Relaxed surfaces of GaRh (Pm-3m)

Miller indices refer to the conventional cell with roughly a = 3.0 Å. A slab's termination, or an adsorbate's site, needn't be the most stable one. Unless it was free, the lattice is the bulk crystal's, which may come from another functional.

A (110) slab (4 Ga and 4 Rh atoms), relaxed in r2SCAN:
8
Lattice="3.0029 0 0 0 4.2467 0 0 0 20.71" pbc="T T F"
Ga 0 2.123 7.051
Rh 1.501 0 7.282
Ga 0 0 9.283
Rh 1.501 2.123 9.345
Rh 1.501 0 11.365
Ga 0 2.123 11.427
Rh 1.501 2.123 13.428
Ga 0 0 13.659

A (110) slab with H added as an adsorbate (8 Ga, 1 H and 8 Rh atoms), relaxed in r2SCAN with the first 8 atoms held:
17
Lattice="3.0029 4.2467 0 -3.0029 4.2467 0 0 0 20.71" pbc="T T F"
Ga 0 2.123 5.801
Ga 0 6.37 5.801
Rh -1.501 4.247 6.032
Rh 1.501 4.247 6.032
Ga 0 0 8.033
Ga 0 4.247 8.033
Rh -1.501 2.123 8.095
Rh 1.501 2.123 8.095
Rh 1.501 4.216 10.11
Rh -1.501 4.274 10.111
Ga -0.016 2.123 10.176
Ga 0.016 6.369 10.176
Rh -1.501 2.124 12.168
Rh 1.501 2.133 12.267
Ga -2.999 4.251 12.398
Ga -0.004 4.251 12.398
H -1.501 6.288 13.849

A (110) slab with H added as an adsorbate (8 Ga, 1 H and 8 Rh atoms), relaxed in r2SCAN with the first 8 atoms held:
17
Lattice="3.0029 4.2467 0 -3.0029 4.2467 0 0 0 20.71" pbc="T T F"
Ga 0 2.123 5.801
Ga 0 6.37 5.801
Rh -1.501 4.247 6.032
Rh 1.501 4.247 6.032
Ga 0 0 8.033
Ga 0 4.247 8.033
Rh -1.501 2.123 8.095
Rh 1.501 2.123 8.095
Rh -1.497 4.248 10.119
Rh 1.497 4.248 10.119
Ga 0 2.12 10.155
Ga 0 6.377 10.174
Rh -1.433 2.106 12.21
Rh 1.433 2.106 12.21
Ga 0 4.332 12.386
Ga 0 8.41 12.387
H 0 2.409 13.287

A (110) slab (8 Ga and 8 Rh atoms), relaxed in HSE06+D4 with the first 8 atoms held:
16
Lattice="3.0029 4.2467 0 -3.0029 4.2467 0 0 0 20.71" pbc="T T F"
Ga 0 2.123 5.801
Ga 0 6.37 5.801
Rh -1.501 4.247 6.032
Rh 1.501 4.247 6.032
Ga 0 0 8.033
Ga 0 4.247 8.033
Rh -1.501 2.123 8.095
Rh 1.501 2.123 8.095
Ga 0 2.123 10.118
Rh -1.501 4.247 10.071
Rh 1.501 4.247 10.071
Ga 0 6.37 10.118
Rh -1.501 2.123 12.095
Rh 1.501 2.123 12.095
Ga 0 0 12.262
Ga 0 4.247 12.262

A (110) slab with H added as an adsorbate (8 Ga, 1 H and 8 Rh atoms), relaxed in HSE06+D4 with the first 8 atoms held:
17
Lattice="3.0029 4.2467 0 -3.0029 4.2467 0 0 0 20.71" pbc="T T F"
Ga 0 2.123 5.801
Ga 0 6.37 5.801
Rh -1.501 4.247 6.032
Rh 1.501 4.247 6.032
Ga 0 0 8.033
Ga 0 4.247 8.033
Rh -1.501 2.123 8.095
Rh 1.501 2.123 8.095
Ga 0 2.122 10.104
Rh -1.497 4.248 10.072
Rh 1.497 4.248 10.072
Ga 0 6.378 10.122
Rh -1.447 2.11 12.116
Rh 1.447 2.11 12.116
Ga 0 4.329 12.289
Ga 0 8.432 12.286
H 0 2.448 13.151

A (110) slab with H added as an adsorbate (8 Ga, 1 H and 8 Rh atoms), relaxed in HSE06+D4 with the first 8 atoms held:
17
Lattice="3.0029 4.2467 0 -3.0029 4.2467 0 0 0 20.71" pbc="T T F"
Ga 0 2.123 5.801
Ga 0 6.37 5.801
Rh -1.501 4.247 6.032
Rh 1.501 4.247 6.032
Ga 0 0 8.033
Ga 0 4.247 8.033
Rh -1.501 2.123 8.095
Rh 1.501 2.123 8.095
Ga -0.011 2.123 10.126
Rh 1.501 4.225 10.06
Rh -1.501 4.261 10.069
Ga 0.011 6.37 10.126
Rh -1.501 2.128 12.091
Rh 1.501 2.19 12.147
Ga -2.979 4.269 12.284
Ga -0.024 4.269 12.284
H -1.501 5.719 13.578
